Relaxed crystal structures

Ca2PdZn (P21/m), relaxed in r2SCAN:
{"group": "P2_1/m", "cell": {"a": 5.869, "b": 4.317, "c": 8.327, "beta": 109.63}, "sites": [["Ca", "2e", 0.2038, 0.25, 0.4259], ["Ca", "2e", 0.7234, 0.25, 0.9316], ["Pd", "2e", 0.1608, 0.25, 0.7814], ["Zn", "2e", 0.6499, 0.25, 0.2798]]}

Ca2ZnGe (P21/m), relaxed in r2SCAN:
{"group": "P2_1/m", "cell": {"a": 6.082, "b": 4.31, "c": 8.077, "beta": 109.74}, "sites": [["Ca", "2e", 0.2055, 0.25, 0.4226], ["Ca", "2e", 0.2182, 0.25, 0.9322], ["Zn", "2e", 0.6298, 0.25, 0.7787], ["Ge", "2e", 0.6442, 0.25, 0.2871]]}

Ca2CuGe (P21/m), relaxed in r2SCAN:
{"group": "P2_1/m", "cell": {"a": 5.795, "b": 4.321, "c": 8.353, "beta": 111.32}, "sites": [["Ca", "2e", 0.2132, 0.25, 0.4234], ["Ca", "2e", 0.2209, 0.25, 0.9343], ["Cu", "2e", 0.5935, 0.25, 0.7735], ["Ge", "2e", 0.6309, 0.25, 0.2854]]}

Ca2LaIr (Cmcm), relaxed in r2SCAN:
{"group": "Cmcm", "cell": {"a": 4.01, "b": 13.175, "c": 9.587}, "sites": [["Ca", "8f", 0, 0.154, 0.0717], ["La", "4c", 0, 0.4125, 0.25], ["Ir", "4c", 0, 0.7728, 0.25]]}

Ca2LaIr (Pnma), relaxed in r2SCAN:
{"group": "Pnma", "cell": {"a": 7.609, "b": 9.738, "c": 6.643}, "sites": [["Ca", "8d", 0.1662, 0.0699, 0.3311], ["La", "4c", 0.0536, 0.25, 0.8466], ["Ir", "4c", 0.8723, 0.25, 0.4858]]}

Ca2MgZn (Cmcm), relaxed in r2SCAN:
{"group": "Cmcm", "cell": {"a": 9.524, "b": 7.865, "c": 5.945}, "sites": [["Ca", "8g", 0.1815, 0.3569, 0.25], ["Mg", "4a", 0, 0, 0], ["Zn", "4c", 0, 0.6966, 0.25]]}

Ca2IrSi (P21/m), relaxed in r2SCAN:
{"group": "P2_1/m", "cell": {"a": 5.595, "b": 4.154, "c": 9.167, "beta": 114.76}, "sites": [["Ca", "2e", 0.2211, 0.25, 0.4279], ["Ca", "2e", 0.1981, 0.25, 0.9267], ["Ir", "2e", 0.5922, 0.25, 0.7712], ["Si", "2e", 0.6011, 0.25, 0.2732]]}

Ca2AuZn (Amm2), relaxed in r2SCAN:
{"group": "Amm2", "cell": {"a": 4.409, "b": 4.189, "c": 11.088}, "sites": [["Ca", "2a", 0, 0, 0], ["Ca", "2b", 0.5, 0, 0.2877], ["Au", "2a", 0, 0, 0.7124], ["Zn", "2b", 0.5, 0, 0.5783]]}

Ca2MgZn (Fm-3m), relaxed in r2SCAN:
{"group": "Fm-3m", "cell": {"a": 7.61}, "sites": [["Ca", "8c", 0.25, 0.25, 0.25], ["Mg", "4a", 0, 0, 0], ["Zn", "4b", 0.5, 0.5, 0.5]]}
